Relaxed surfaces of Cs8AsMo3O16 (P-1)

Miller indices refer to the conventional cell with roughly a = 8.5 Å, b = 13.1 Å, c = 11.7 Å, alpha = 90.2°, beta = 89.4°, gamma = 91.5°. A slab's termination, or an adsorbate's site, needn't be the most stable one. Unless it was free, the lattice is the bulk crystal's, which may come from another functional.

A (10-1) slab (4 As, 32 Cs, 12 Mo and 64 O atoms), relaxed in r2SCAN+U with the first 60 atoms held:
112
Lattice="13.084 0 0 0.2595 14.5005 0 0 0 29.7695" pbc="T T F"
O 8.35 11.332 9.833
O 12.469 4.385 10.012
O 0.647 5.049 10.421
O 5.025 12.603 10.6
O 11.708 13.152 10.791
O 8.11 5.413 11.112
O 6.796 9.207 11.08
O 9.683 9.148 11.172
Mo 1.729 10.016 11.235
Mo 8.261 10.203 11.182
O 3.189 9.02 11.336
O 0.286 9.016 11.461
Cs 1.7 14.045 11.513
Cs 8.444 14.001 11.608
Cs 4.647 2.378 11.745
O 1.451 2.651 11.732
Cs 5.083 6.662 11.655
O 8.226 2.583 11.802
Cs 11.285 6.697 11.826
As 1.238 4.283 12.025
Cs 11.392 2.17 12.124
O 2.643 5.139 12.251
Mo 8.09 4.237 12.432
O 1.792 11.226 12.53
O 8.223 11.114 12.706
O 13.114 4.574 13.137
Cs 4.964 11.001 13.056
Cs 11.581 11.35 13.175
O 6.565 4.396 13.319
O 9.472 4.533 13.493
O 3.676 14.336 13.775
O 6.583 14.473 13.949
Cs 1.567 7.519 14.093
O 13.118 14.295 14.131
Cs 8.184 7.868 14.212
O 4.925 7.755 14.562
O 11.356 7.643 14.738
Mo 4.798 0.132 14.836
O 10.505 13.73 15.016
Cs 1.496 2.198 15.144
As 11.65 0.086 15.243
Cs 1.863 12.172 15.442
O 11.438 1.718 15.536
O 4.662 1.786 15.465
Cs 8.241 1.991 15.523
Cs 8.065 12.208 15.613
Cs 4.704 4.868 15.66
Cs 11.448 4.825 15.755
O 12.861 9.853 15.806
O 9.959 9.849 15.932
Mo 11.419 8.853 16.033
Mo 4.887 8.667 16.086
O 3.465 9.721 16.096
O 6.351 9.662 16.188
O 5.038 13.456 16.156
O 1.44 5.718 16.477
O 8.122 6.267 16.668
O 12.501 13.82 16.847
O 0.679 14.484 17.256
O 4.798 7.537 17.435
O 6.572 4.956 7.174
O 3.618 4.793 7.258
O 13.056 4.906 7.35
Cs 8.363 13.051 7.429
Cs 1.802 12.897 7.474
O 5.131 12.656 7.749
O 11.579 12.556 7.943
Mo 5.102 5.199 8.115
Cs 1.822 6.983 8.274
O 10.379 4.481 8.351
As 11.853 5.229 8.437
Cs 1.698 2.745 8.459
Cs 8.52 6.819 8.602
O 4.995 6.916 8.617
Cs 8.059 2.789 8.724
O 11.739 6.867 8.812
O 12.854 0.286 8.913
Cs 4.913 9.872 8.937
O 9.898 0.312 9.039
Cs 11.667 9.804 9.069
O 3.361 0.167 9.17
Mo 5.092 13.676 9.201
Mo 11.635 13.845 9.162
O 6.302 0.166 9.273
O 5.228 4.196 9.572
O 1.657 10.773 9.624
O 11.49 8.096 17.644
O 7.663 0.175 17.699
O 6.578 4.214 18.004
O 9.519 4.194 18.094
Mo 1.513 5.025 18.106
Mo 8.054 5.195 18.068
O 2.992 4.06 18.231
Cs 1.48 9.067 18.199
Cs 8.237 8.998 18.33
O 13.12 4.082 18.355
Cs 4.828 1.583 18.544
O 1.408 12.003 18.457
O 8.149 11.956 18.652
Cs 4.628 12.051 18.666
Cs 11.189 1.623 18.809
As 1.294 13.641 18.831
O 2.769 14.389 18.916
Cs 11.325 11.887 18.992
Mo 8.045 13.672 19.156
O 1.565 6.316 19.325
O 8.03 6.216 19.519
Cs 4.782 5.823 19.843
Cs 11.343 5.971 19.789
O 13.175 13.964 19.918
O 9.528 14.074 20.015
O 6.575 13.916 20.096

A (10-1) slab with H added as an adsorbate (4 As, 32 Cs, 1 H, 12 Mo and 64 O atoms, net moment 1 μB), relaxed in r2SCAN+U with the first 31 atoms held:
113
Lattice="13.084 0 0 0.2595 14.5005 0 0 0 29.7695" pbc="T T F"
O 6.572 4.956 7.174
O 3.618 4.793 7.258
O 13.056 4.906 7.35
Cs 8.363 13.051 7.429
Cs 1.802 12.897 7.474
O 5.131 12.656 7.749
O 11.579 12.556 7.943
Mo 5.102 5.199 8.115
Cs 1.822 6.983 8.274
O 10.379 4.481 8.351
As 11.853 5.229 8.437
Cs 1.698 2.745 8.459
Cs 8.52 6.819 8.602
O 4.995 6.916 8.617
Cs 8.059 2.789 8.724
O 11.739 6.867 8.812
O 12.854 0.286 8.913
Cs 4.913 9.872 8.937
O 9.898 0.312 9.039
Cs 11.667 9.804 9.069
O 3.361 0.167 9.17
Mo 5.092 13.676 9.201
Mo 11.635 13.845 9.162
O 6.302 0.166 9.273
O 5.228 4.196 9.572
O 1.657 10.773 9.624
O 8.35 11.332 9.833
O 12.469 4.385 10.012
O 0.647 5.049 10.421
O 5.025 12.603 10.6
O 11.708 13.152 10.791
O 6.809 9.258 11.177
Mo 1.724 10.05 11.245
Mo 8.273 10.255 11.232
O 8.185 5.55 11.31
O 9.707 9.215 11.258
O 3.165 9.03 11.371
O 0.259 9.097 11.519
Cs 1.694 14.139 11.535
Cs 8.381 14.108 11.634
Cs 4.68 2.353 11.671
O 1.448 2.637 11.653
O 8.27 2.649 11.672
Cs 5.131 6.607 11.686
Cs 11.286 6.649 11.864
As 1.262 4.261 11.986
Cs 11.385 2.181 12.085
O 2.672 5.111 12.21
Mo 8.12 4.221 12.48
O 1.821 11.303 12.485
O 8.243 11.231 12.712
O 0.089 4.546 13.146
Cs 4.974 11.045 13.111
Cs 11.558 11.426 13.222
O 6.576 4.315 13.343
O 9.486 4.414 13.584
O 3.514 0.283 13.651
Cs 1.655 7.437 14.029
O 6.386 0.246 14.098
O 13.05 14.372 14.076
Cs 8.215 7.701 14.209
O 4.99 7.38 14.832
Mo 4.793 0.149 14.868
O 11.348 7.553 14.877
O 10.512 13.751 15.133
Cs 1.56 2.194 15.152
As 11.665 0.118 15.286
Cs 1.867 12.182 15.327
Cs 8.016 12.204 15.61
O 4.874 13.053 15.622
O 11.485 1.73 15.681
Cs 11.515 4.721 15.738
O 3.484 9.61 15.823
O 12.86 9.826 15.781
Cs 4.996 4.611 15.85
O 6.379 9.63 15.917
O 4.562 1.511 15.977
O 9.969 9.808 15.983
Mo 4.929 8.626 16.085
Mo 11.438 8.826 16.099
Cs 8.312 1.678 16.232
O 1.745 6.068 16.651
O 8.131 6.171 16.776
O 12.613 13.794 16.788
O 0.815 14.418 17.168
O 4.892 7.94 17.725
O 11.555 8.164 17.75
O 7.008 14.215 17.804
Cs 1.628 9.06 18.113
O 9.699 4.21 18.214
Mo 1.708 5.219 18.2
Mo 8.204 5.165 18.225
O 6.763 4.131 18.283
O 0.23 4.245 18.282
Cs 8.134 8.961 18.288
O 1.553 11.954 18.345
O 3.182 4.248 18.356
Cs 4.754 12.153 18.383
Cs 11.368 11.837 18.622
As 1.379 13.568 18.769
Cs 11.638 1.78 18.859
O 2.816 14.371 18.938
Cs 4.75 1.694 18.955
O 8.277 11.809 18.999
O 9.594 14.475 18.973
Mo 8.081 13.577 19.13
O 1.668 6.411 19.513
O 8.214 6.252 19.627
Cs 11.507 6.087 19.837
O 13.219 13.837 19.823
Cs 4.952 6.033 19.944
O 6.567 13.957 20.411
H 6.824 13.865 21.332

A (10-1) slab with H added as an adsorbate (4 As, 32 Cs, 1 H, 12 Mo and 64 O atoms, net moment 1 μB), relaxed in r2SCAN+U with the first 31 atoms held:
113
Lattice="13.084 0 0 0.2595 14.5005 0 0 0 29.7695" pbc="T T F"
O 6.572 4.956 7.174
O 3.618 4.793 7.258
O 13.056 4.906 7.35
Cs 8.363 13.051 7.429
Cs 1.802 12.897 7.474
O 5.131 12.656 7.749
O 11.579 12.556 7.943
Mo 5.102 5.199 8.115
Cs 1.822 6.983 8.274
O 10.379 4.481 8.351
As 11.853 5.229 8.437
Cs 1.698 2.745 8.459
Cs 8.52 6.819 8.602
O 4.995 6.916 8.617
Cs 8.059 2.789 8.724
O 11.739 6.867 8.812
O 12.854 0.286 8.913
Cs 4.913 9.872 8.937
O 9.898 0.312 9.039
Cs 11.667 9.804 9.069
O 3.361 0.167 9.17
Mo 5.092 13.676 9.201
Mo 11.635 13.845 9.162
O 6.302 0.166 9.273
O 5.228 4.196 9.572
O 1.657 10.773 9.624
O 8.35 11.332 9.833
O 12.469 4.385 10.012
O 0.647 5.049 10.421
O 5.025 12.603 10.6
O 11.708 13.152 10.791
O 6.802 9.263 11.177
Mo 1.727 10.053 11.247
Mo 8.271 10.254 11.232
O 8.17 5.57 11.331
O 9.701 9.209 11.252
O 3.171 9.037 11.373
O 0.264 9.096 11.521
Cs 1.677 14.14 11.529
Cs 8.417 14.098 11.628
Cs 4.661 2.349 11.677
O 1.45 2.64 11.655
O 8.261 2.661 11.669
Cs 5.122 6.616 11.687
Cs 11.286 6.655 11.866
As 1.261 4.264 11.991
Cs 11.386 2.189 12.062
O 2.669 5.115 12.218
Mo 8.111 4.228 12.486
O 1.822 11.308 12.485
O 8.244 11.224 12.715
O 0.082 4.548 13.144
Cs 4.988 11.069 13.114
Cs 11.549 11.435 13.226
O 6.577 4.294 13.37
O 9.479 4.396 13.594
O 3.429 0.212 13.703
O 6.326 0.257 13.964
Cs 1.638 7.451 14.04
O 13.032 14.374 14.067
Cs 8.206 7.763 14.197
Mo 4.788 0.175 14.837
O 4.965 7.458 14.796
O 11.308 7.559 14.872
O 10.41 13.866 14.948
As 11.594 0.148 15.219
Cs 1.52 2.173 15.206
Cs 1.868 12.221 15.312
O 11.451 1.761 15.629
Cs 11.529 4.742 15.741
O 12.892 9.789 15.733
Cs 8.044 12.274 15.651
O 4.971 13.133 15.708
Cs 8.242 1.956 15.799
Cs 4.891 4.694 15.833
O 4.621 1.599 15.879
O 3.483 9.675 15.855
O 6.374 9.672 15.939
O 10 9.863 15.953
Mo 4.92 8.671 16.083
Mo 11.441 8.844 16.08
O 1.679 6.001 16.642
O 8.067 6.229 16.738
O 12.446 13.786 16.746
O 0.672 14.388 17.09
O 4.866 7.938 17.702
O 11.548 8.193 17.736
O 7.168 0.148 17.836
Cs 1.591 9.049 18.101
O 6.675 4.208 18.246
O 9.618 4.241 18.152
Mo 1.648 5.179 18.208
Mo 8.135 5.215 18.18
O 0.179 4.194 18.306
Cs 8.157 9.019 18.281
O 1.463 11.953 18.325
O 3.133 4.227 18.375
Cs 4.691 12.039 18.376
As 1.34 13.591 18.67
O 2.803 14.37 18.654
Cs 11.433 1.714 18.81
Cs 4.757 1.69 18.857
Cs 11.35 11.823 18.876
O 8.14 11.859 18.869
Mo 8.066 13.635 19.17
O 1.6 6.395 19.499
O 9.73 14.152 19.509
O 8.175 6.288 19.594
Cs 11.442 6.072 19.809
O 13.279 13.935 19.808
Cs 4.9 6.048 19.938
O 6.367 13.714 20.267
H 6.532 13.762 21.212

A (10-1) slab with H added as an adsorbate (4 As, 32 Cs, 1 H, 12 Mo and 64 O atoms, net moment 1 μB), relaxed in r2SCAN+U with the first 31 atoms held:
113
Lattice="13.084 0 0 0.2595 14.5005 0 0 0 29.7695" pbc="T T F"
O 6.572 4.956 7.174
O 3.618 4.793 7.258
O 13.056 4.906 7.35
Cs 8.363 13.051 7.429
Cs 1.802 12.897 7.474
O 5.131 12.656 7.749
O 11.579 12.556 7.943
Mo 5.102 5.199 8.115
Cs 1.822 6.983 8.274
O 10.379 4.481 8.351
As 11.853 5.229 8.437
Cs 1.698 2.745 8.459
Cs 8.52 6.819 8.602
O 4.995 6.916 8.617
Cs 8.059 2.789 8.724
O 11.739 6.867 8.812
O 12.854 0.286 8.913
Cs 4.913 9.872 8.937
O 9.898 0.312 9.039
Cs 11.667 9.804 9.069
O 3.361 0.167 9.17
Mo 5.092 13.676 9.201
Mo 11.635 13.845 9.162
O 6.302 0.166 9.273
O 5.228 4.196 9.572
O 1.657 10.773 9.624
O 8.35 11.332 9.833
O 12.469 4.385 10.012
O 0.647 5.049 10.421
O 5.025 12.603 10.6
O 11.708 13.152 10.791
O 9.695 9.202 11.244
O 6.795 9.265 11.174
Mo 1.73 10.056 11.248
Mo 8.267 10.251 11.229
O 8.144 5.575 11.299
O 3.177 9.046 11.376
O 0.27 9.094 11.522
Cs 1.676 14.142 11.53
O 1.459 2.641 11.65
Cs 8.444 14.088 11.639
Cs 4.654 2.344 11.684
O 8.241 2.669 11.674
Cs 5.108 6.628 11.684
Cs 11.279 6.655 11.866
Cs 11.376 2.202 12.026
As 1.259 4.262 11.992
O 2.663 5.119 12.226
Mo 8.095 4.247 12.469
O 1.819 11.314 12.484
O 8.244 11.213 12.717
O 13.158 4.541 13.138
Cs 4.994 11.1 13.12
Cs 11.546 11.411 13.206
O 6.567 4.319 13.366
O 9.47 4.431 13.565
O 3.389 0.144 13.782
O 6.295 0.191 13.933
Cs 1.619 7.447 14.044
O 13.015 14.386 14.019
Cs 8.173 7.788 14.191
O 4.92 7.483 14.793
O 10.363 13.876 14.801
Mo 4.79 0.169 14.863
O 11.267 7.559 14.872
As 11.537 0.153 15.129
Cs 1.488 2.157 15.249
Cs 1.85 12.244 15.309
O 11.377 1.763 15.544
Cs 8.197 2.042 15.669
Cs 11.519 4.739 15.725
O 12.87 9.778 15.725
Cs 8.064 12.297 15.681
O 4.699 1.643 15.844
Cs 4.824 4.724 15.816
O 3.448 9.704 15.846
O 5.024 13.197 15.847
O 6.34 9.693 15.934
O 9.98 9.874 15.959
Mo 4.883 8.697 16.078
Mo 11.413 8.843 16.078
O 1.583 5.923 16.614
O 7.976 6.287 16.721
O 12.344 13.786 16.673
O 0.562 14.399 17.03
O 4.812 7.97 17.699
O 11.528 8.201 17.738
O 7.916 0.464 18.096
O 9.545 4.282 18.1
Cs 1.556 9.038 18.095
O 6.601 4.257 18.23
Mo 1.566 5.122 18.193
Mo 8.064 5.259 18.154
O 0.099 4.135 18.31
Cs 8.099 9.075 18.29
O 1.363 11.99 18.318
O 3.057 4.179 18.356
Cs 4.558 11.996 18.478
As 1.236 13.638 18.627
O 2.699 14.416 18.586
Cs 11.112 1.614 18.694
O 8.259 11.952 18.748
Cs 4.78 1.666 18.827
Cs 11.339 11.737 18.809
Mo 7.997 13.662 19.303
O 1.528 6.358 19.467
O 8.125 6.321 19.575
O 13.156 14.001 19.741
Cs 11.378 6.05 19.795
Cs 4.808 6.037 19.918
O 6.337 13.73 19.934
O 9.777 13.819 20.227
H 9.749 14.089 21.146

A (10-1) slab with H added as an adsorbate (4 As, 32 Cs, 1 H, 12 Mo and 64 O atoms, net moment 1 μB), relaxed in r2SCAN+U with the first 31 atoms held:
113
Lattice="13.084 0 0 0.2595 14.5005 0 0 0 29.7695" pbc="T T F"
O 6.572 4.956 7.174
O 3.618 4.793 7.258
O 13.056 4.906 7.35
Cs 8.363 13.051 7.429
Cs 1.802 12.897 7.474
O 5.131 12.656 7.749
O 11.579 12.556 7.943
Mo 5.102 5.199 8.115
Cs 1.822 6.983 8.274
O 10.379 4.481 8.351
As 11.853 5.229 8.437
Cs 1.698 2.745 8.459
Cs 8.52 6.819 8.602
O 4.995 6.916 8.617
Cs 8.059 2.789 8.724
O 11.739 6.867 8.812
O 12.854 0.286 8.913
Cs 4.913 9.872 8.937
O 9.898 0.312 9.039
Cs 11.667 9.804 9.069
O 3.361 0.167 9.17
Mo 5.092 13.676 9.201
Mo 11.635 13.845 9.162
O 6.302 0.166 9.273
O 5.228 4.196 9.572
O 1.657 10.773 9.624
O 8.35 11.332 9.833
O 12.469 4.385 10.012
O 0.647 5.049 10.421
O 5.025 12.603 10.6
O 11.708 13.152 10.791
O 9.682 9.182 11.227
O 6.783 9.269 11.168
Mo 8.262 10.243 11.222
O 8.129 5.589 11.264
Mo 1.725 10.063 11.253
O 3.176 9.058 11.39
O 0.267 9.098 11.526
Cs 1.667 14.141 11.534
Cs 4.647 2.351 11.7
O 1.47 2.647 11.656
O 8.233 2.685 11.685
Cs 5.101 6.646 11.677
Cs 8.458 14.085 11.651
Cs 11.293 6.663 11.861
Cs 11.367 2.194 12.01
As 1.258 4.268 11.996
O 2.657 5.134 12.233
Mo 8.09 4.279 12.451
O 1.807 11.319 12.491
O 8.252 11.196 12.715
O 13.151 4.545 13.136
Cs 4.96 11.14 13.121
Cs 11.566 11.42 13.206
O 6.568 4.357 13.357
O 9.468 4.488 13.539
O 3.361 0.014 13.823
O 6.256 0.072 13.967
O 12.989 14.386 13.993
Cs 1.626 7.459 14.057
Cs 8.205 7.81 14.179
O 10.249 14.061 14.445
O 4.952 7.531 14.804
Mo 4.755 0.156 14.901
O 11.342 7.573 14.888
As 11.455 0.15 15.046
Cs 1.419 2.107 15.234
Cs 1.767 12.297 15.381
O 11.342 1.758 15.51
Cs 8.202 2.064 15.522
Cs 8.092 12.317 15.574
O 4.658 1.726 15.724
Cs 11.526 4.73 15.709
Cs 4.783 4.757 15.766
O 12.907 9.795 15.805
O 3.476 9.742 15.876
O 6.368 9.741 15.956
O 10.009 9.869 15.962
Mo 4.914 8.74 16.094
Mo 11.447 8.848 16.108
O 4.974 13.314 16.054
O 11.907 13.624 16.456
O 1.696 5.881 16.616
O 8.094 6.274 16.699
O 0.922 0.051 17.377
O 7.667 0.207 17.715
O 4.858 8.01 17.717
O 11.521 8.193 17.766
O 6.642 4.235 18.139
O 9.587 4.227 18.091
Mo 8.119 5.221 18.115
Cs 1.61 9.043 18.135
Mo 1.635 5.091 18.199
O 0.157 4.118 18.298
Cs 8.171 9.018 18.253
O 3.113 4.131 18.402
O 1.714 12.018 18.442
Cs 11.292 1.552 18.636
Cs 4.801 11.914 18.596
O 8.143 11.972 18.617
Cs 4.97 1.677 18.668
Cs 11.339 11.84 18.847
As 1.346 13.617 18.777
Mo 8.081 13.681 19.154
O 1.583 6.336 19.461
O 8.148 6.269 19.546
O 2.861 14.255 19.548
Cs 11.425 5.997 19.792
Cs 4.887 6.025 19.895
O 13.231 13.859 19.891
O 9.59 14.052 19.978
O 6.632 13.923 20.129
H 2.31 0.07 20.412

A (10-1) slab (4 As, 32 Cs, 12 Mo and 64 O atoms), relaxed in r2SCAN+U with the first 31 atoms held:
112
Lattice="13.084 0 0 0.2595 14.5005 0 0 0 29.7695" pbc="T T F"
O 6.572 4.956 7.174
O 3.618 4.793 7.258
O 13.056 4.906 7.35
Cs 8.363 13.051 7.429
Cs 1.802 12.897 7.474
O 5.131 12.656 7.749
O 11.579 12.556 7.943
Mo 5.102 5.199 8.115
Cs 1.822 6.983 8.274
O 10.379 4.481 8.351
As 11.853 5.229 8.437
Cs 1.698 2.745 8.459
Cs 8.52 6.819 8.602
O 4.995 6.916 8.617
Cs 8.059 2.789 8.724
O 11.739 6.867 8.812
O 12.854 0.286 8.913
Cs 4.913 9.872 8.937
O 9.898 0.312 9.039
Cs 11.667 9.804 9.069
O 3.361 0.167 9.17
Mo 5.092 13.676 9.201
Mo 11.635 13.845 9.162
O 6.302 0.166 9.273
O 5.228 4.196 9.572
O 1.657 10.773 9.624
O 8.35 11.332 9.833
O 12.469 4.385 10.012
O 0.647 5.049 10.421
O 5.025 12.603 10.6
O 11.708 13.152 10.791
O 9.692 9.188 11.23
O 6.793 9.262 11.169
Mo 1.727 10.056 11.249
Mo 8.268 10.243 11.222
O 8.15 5.57 11.296
O 3.173 9.044 11.377
O 0.266 9.098 11.524
Cs 1.676 14.143 11.537
O 1.456 2.64 11.647
Cs 8.426 14.085 11.624
Cs 4.654 2.344 11.685
O 8.257 2.662 11.677
Cs 5.112 6.622 11.686
Cs 11.291 6.657 11.868
Cs 11.388 2.193 12.047
As 1.261 4.262 11.99
O 2.666 5.117 12.221
Mo 8.109 4.243 12.468
O 1.821 11.313 12.487
O 8.253 11.205 12.708
O 13.163 4.541 13.14
Cs 4.983 11.085 13.12
Cs 11.553 11.428 13.224
O 6.586 4.313 13.372
O 9.487 4.433 13.559
O 3.392 0.184 13.762
O 6.29 0.206 13.942
Cs 1.631 7.448 14.052
O 13.036 14.388 14.067
Cs 8.196 7.772 14.191
O 4.908 7.466 14.801
Mo 4.777 0.168 14.864
O 11.296 7.561 14.887
O 10.397 13.875 14.879
As 11.571 0.157 15.19
Cs 1.509 2.177 15.25
Cs 1.856 12.233 15.328
O 11.411 1.769 15.598
Cs 8.227 2.026 15.63
Cs 8.04 12.276 15.585
Cs 11.535 4.744 15.737
O 12.887 9.79 15.734
Cs 4.858 4.707 15.836
O 4.97 13.163 15.796
O 4.664 1.623 15.87
O 3.465 9.697 15.875
O 6.358 9.666 15.918
O 9.991 9.873 15.944
Mo 4.897 8.682 16.086
Mo 11.43 8.854 16.085
O 1.635 5.928 16.623
O 8.011 6.244 16.717
O 12.391 13.8 16.736
O 0.615 14.406 17.078
O 7.447 0.137 17.687
O 4.855 7.955 17.707
O 11.529 8.218 17.749
O 9.585 4.259 18.115
Cs 1.566 9.06 18.118
O 6.644 4.224 18.246
Mo 1.61 5.139 18.207
Mo 8.101 5.232 18.161
O 0.139 4.157 18.325
Cs 8.133 9.035 18.253
O 3.097 4.19 18.382
O 1.413 11.992 18.355
Cs 4.635 12.084 18.493
O 8.138 11.958 18.644
O 2.753 14.416 18.636
As 1.289 13.638 18.668
Cs 11.26 1.69 18.805
Cs 4.804 1.673 18.858
Cs 11.31 11.885 18.973
Mo 7.997 13.671 19.146
O 1.57 6.379 19.474
O 8.159 6.311 19.567
Cs 11.411 6.066 19.811
O 13.222 14.002 19.795
Cs 4.858 6.037 19.943
O 9.523 14.149 19.89
O 6.589 13.867 20.184
